Relaxed surfaces of Y7Sb3Se6 (P-31m)

Miller indices refer to the conventional cell with roughly a = 7.2 Å, c = 10.2 Å. A slab's termination, or an adsorbate's site, needn't be the most stable one. Unless it was free, the lattice is the bulk crystal's, which may come from another functional.

A (0001) slab (6 Sb, 12 Se and 14 Y atoms), relaxed in r2SCAN+rVV10:
32
Lattice="7.2876 0 0 0 12.6226 0 0 0 25.4153" pbc="T T F"
Y 0.069 0 8.085
Se 6.135 2.011 9.241
Se 6.135 10.611 9.241
Se 2.412 0 9.29
Se 2.382 4.157 9.314
Se 6.027 6.311 9.262
Se 2.382 8.465 9.314
Y 4.784 4.292 10.702
Y 1.162 6.311 10.66
Y 4.784 8.331 10.702
Y 1.297 2.195 10.932
Y 1.297 10.428 10.932
Y 4.903 0 10.987
Sb 3.725 2.111 12.725
Sb 7.206 4.2 12.69
Sb 3.592 6.311 12.664
Sb 7.206 8.423 12.69
Sb 3.725 10.511 12.725
Sb 0.052 0 12.752
Y 6.029 6.311 14.428
Y 2.346 4.117 14.484
Y 2.346 8.506 14.484
Y 6.147 2.019 14.714
Y 6.147 10.603 14.714
Y 2.482 0 14.756
Se 1.262 2.154 16.101
Se 1.232 6.311 16.125
Se 1.262 10.469 16.101
Se 4.904 0 16.153
Se 4.796 4.3 16.174
Se 4.796 8.323 16.174
Y 3.575 6.311 17.33

A (0001) slab with CO added as an adsorbate (1 C, 1 O, 6 Sb, 12 Se and 14 Y atoms), relaxed in r2SCAN+rVV10 with the first 19 atoms held:
34
Lattice="7.2876 0 0 0 12.6226 0 0 0 25.4153" pbc="T T F"
Y 0.069 0 6.835
Se 2.412 0 8.04
Se 6.135 2.011 7.991
Se 6.027 6.311 8.012
Se 6.135 10.611 7.991
Se 2.382 4.157 8.064
Se 2.382 8.465 8.064
Y 1.162 6.311 9.41
Y 4.784 4.292 9.452
Y 4.784 8.331 9.452
Y 4.903 0 9.737
Y 1.297 2.195 9.682
Y 1.297 10.428 9.682
Sb 7.206 4.2 11.44
Sb 3.592 6.311 11.414
Sb 7.206 8.423 11.44
Sb 0.052 0 11.502
Sb 3.725 2.111 11.475
Sb 3.725 10.511 11.475
Y 6.032 6.313 13.208
Y 2.347 4.126 13.253
Y 2.35 8.496 13.254
Y 2.475 0 13.51
Y 6.136 2.028 13.481
Y 6.136 10.591 13.483
Se 1.258 2.149 14.849
Se 1.259 10.473 14.85
Se 4.898 0.001 14.903
Se 4.793 4.294 14.915
Se 1.224 6.309 14.862
Se 4.797 8.329 14.916
Y 3.574 6.305 16.138
C 3.911 5.601 18.575
O 4.095 5.218 19.625
